PtAu2Zn (P4/mmm)

This crystal was modelled from NiAu2Zn (P4/mmm; itself a constructed crystal) by replacing Ni by Pt.

Method
Our DFT code relaxed the cell in r2SCAN, with our DFT code's soft PAW datasets, plane waves to 500 eV, Gaussian smearing of 0.1 eV. A copy was also relaxed with the hybrid HSE06 (our DFT code).

Computing times, on virtual CPUs of a shared AMD EPYC server
Method | k-points | One run
r2SCAN (our DFT code) | 9×9×9 | 25 s on 1 CPU
r2SCAN (VASP) | 9×9×9 | not given
r2SCAN (our DFT code, second run) | 9×9×9 | 14 s on 1 CPU
rMS-RPBEl (VASP) | 9×9×9 | not given
HSE06 (our DFT code) | 7×7×7 | 47 s on 2 CPUs
One run is the wall time to compute the 4-atom cell from scratch, at fixed geometry with those k-points, plus any analysis of its bands, orbitals and charges, which differs between methods.

The plasma energy is the unscreened one, from the bands' slopes on the Fermi surface, which was sampled on a fine grid of its own, and not on the k-mesh. It is not the plasmon's energy, which is shifted by transitions between bands. Among metals that have been measured, Drude fits to optical data mostly come within 10% of such values for simple and noble metals. They are up to about 40% lower for transition metals and their compounds, and lower still for strongly correlated ones. The mean over directions is a root mean square. Spin-orbit coupling can matter with Au and Pt: in tests on metals with 5d elements, it lowered the plasma energy by 5% typically and 17% at most. The product ρλ of resistivity and mean free path follows from the Fermi surface alone, which was sampled on a fine grid of its own, and not on the k-mesh. It assumes one mean free path λ for all electrons, and gives neither ρ nor λ by itself. The smaller it is, the less resistivity a thin film's or wire's surfaces add. As a guide to real films it is rough: among metals that have been measured, fits to resistivity against thickness match it for some, and are larger for most, at times tenfold. The mean over directions is a harmonic one, and can be far from the value in any one direction: here the values in the basal plane and along c differ by a factor of up to 2.2. Spin-orbit coupling can matter with Au and Pt: in tests on W and Pt, it raised ρλ by 10 to 25%. HSE06 tends to make a metal's bands too wide and its moments too large, so a GGA is often nearer to measurement.

Structure
The crystal is tetragonal (P4/mmm). Its primitive cell in POSCAR format:
PtAu2Zn
1.0
3.9619 0 0
0 3.9619 0
0 0 4.0489
Pt Zn Au
1 1 2
Direct
0 0 0
0.5 0.5 0
0 0.5 0.5
0.5 0 0.5

Stability
At 0 K, PBEsol in our DFT code finds no imaginary vibration in a supercell of 144 atoms.

Properties
Property | r2SCAN | HSE06
Formation energy (eV/atom) | −0.257 | −0.315
Volume per atom (Å³) | 15.89 | 15.96
Drude plasma energy (mean over directions), in eV | 5.02 | n/a
Resistivity times mean free path, ρλ (mean over directions), in 10⁻¹⁶ Ω m² | 19.1 | n/a

It has no band gap in r2SCAN. It has none in HSE06 either.